Relaxed point defects in BiAlB2O6 (P-31c)

Each is one defect in a periodic cell, named by the atoms that it adds and removes. Nearby atoms may have rearranged, and its site needn't be the most stable one. Unless it was free, the lattice is the bulk crystal's, which may come from another functional.

One O vacancy (Al14B28Bi14O83), relaxed in r2SCAN:
139
Lattice="-2.3845 4.1301 10.3766 2.3845 12.3903 0 -14.3071 -16.5204 0" pbc="T T T"
Al -9.545 -8.253 0.01
Al -7.151 -4.122 0.013
Al -4.764 0.001 0.014
Al -0.005 0.042 0.029
B -11.958 -9.672 1.015
B -2.355 6.87 1.047
O 1.015 7.081 1.031
O -11.506 -10.984 1.094
O -11.058 -8.635 1.107
O -9.1 -6.789 1.142
B -9.552 -5.495 1.078
O -6.1 -5.296 1.12
O -8.653 -4.455 1.13
O -6.695 -2.645 1.135
B -7.173 -1.36 1.052
B -2.377 -1.369 1.069
O -8.539 -1.132 1.077
O -3.732 -1.15 1.136
O -6.308 -0.294 1.097
O -1.513 -0.295 1.137
O -4.283 1.479 1.132
B -4.778 2.764 1.062
O -6.133 2.973 1.124
O -1.424 2.963 1.078
O -3.922 3.836 1.098
O -1.875 5.58 1.072
O -1.508 7.944 1.076
O 0.5 9.737 1.107
O -13.81 -14.903 1.173
O -10.898 -5.222 1.155
B -0.076 2.853 1.211
Bi 0.073 5.197 2.41
Bi -11.925 -6.928 2.604
Bi -9.525 -2.772 2.62
Bi -4.762 -2.809 2.607
Bi -7.173 1.397 2.608
Bi -2.428 1.357 2.613
Bi -4.752 5.532 2.612
O -5.269 1.473 4.049
O -12.374 -10.949 4.061
B -11.931 -9.658 4.116
O -10.568 -9.409 4.07
O -12.788 -8.583 4.075
O -10.043 -6.784 4.098
B -9.544 -5.507 4.147
O -12.946 -5.31 4.069
O -8.19 -5.292 4.087
O -10.401 -4.431 4.092
O -12.419 -2.694 4.106
O -7.635 -2.664 4.078
B -11.931 -1.415 4.142
B -7.137 -1.385 4.121
O -10.57 -1.188 4.082
O -5.782 -1.169 4.057
O -8.008 -0.326 4.058
O -3.241 -0.312 4.071
B -4.782 2.761 4.132
O -3.428 2.973 4.084
O -5.645 3.826 4.084
O -0.878 3.775 4.068
O -2.886 5.595 4.08
O -3.285 7.936 4.062
O -0.498 9.729 4.07
B 0.005 11.003 4.123
B -2.378 6.883 4.153
O -1.06 7.124 4.166
Al -11.924 -4.144 5.201
Al -7.152 -4.127 5.193
Al -9.532 -0.007 5.171
Al -4.769 -0.001 5.172
Al -7.157 4.134 5.196
Al -2.383 4.133 5.186
Al -0.016 8.236 5.18
B -14.298 -11.02 6.238
B -11.935 -6.89 6.243
B -7.135 1.372 6.235
B -0.008 13.763 6.248
O -13.814 -9.735 6.328
O -11.064 -7.954 6.313
O -13.29 -7.1 6.284
O -11.445 -5.608 6.305
O -13.454 -3.836 6.324
O -8.672 -3.808 6.296
O -10.901 -2.974 6.342
B -9.544 -2.747 6.254
O -9.054 -1.467 6.298
O -11.038 0.311 6.295
O -6.272 0.309 6.284
O -8.489 1.139 6.292
O -3.745 1.161 6.283
O -1.893 2.648 6.307
O -6.666 2.66 6.308
O -3.894 4.451 6.323
O -6.123 5.289 6.321
O -1.342 5.263 6.312
B -4.767 5.51 6.262
O -4.282 6.798 6.322
O -3.742 9.435 6.308
B -2.384 9.648 6.264
O -1.889 10.932 6.29
O -1.514 8.595 6.364
Bi -14.316 -5.494 7.742
Bi -9.504 2.707 7.726
Bi -9.528 -5.482 7.78
Bi -11.923 -1.352 7.792
Bi -7.153 -1.365 7.777
Bi -4.759 2.756 7.806
Bi -2.381 6.875 7.781
O -12.721 -7.922 9.165
O -12.39 -5.583 9.246
O -8.193 -2.97 9.232
O -5.276 6.786 9.242
O -3.26 8.558 9.243
O -2.849 10.907 9.203
O -0.871 12.736 9.22
O -14.784 -9.694 9.292
O -15.34 -7.145 9.305
B -11.866 -6.846 9.279
O -10.413 -3.804 9.279
O -12.951 -2.949 9.277
B -14.306 -2.726 9.316
B -9.548 -2.743 9.319
O -10.029 -1.458 9.268
O -8.03 0.33 9.269
O -12.803 0.36 9.312
O -10.572 1.167 9.27
O -5.8 1.153 9.251
B -7.153 1.386 9.327
O -7.63 2.672 9.273
O -5.621 4.432 9.281
O -8.132 5.327 9.267
O -3.414 5.307 9.288
B -4.77 5.508 9.329
B -2.385 9.617 9.307
O -0.48 15.082 9.274
B -11.918 1.405 9.351
Al -14.152 -8.231 10.231
Al -4.801 8.262 10.346
Al -2.376 12.385 10.358
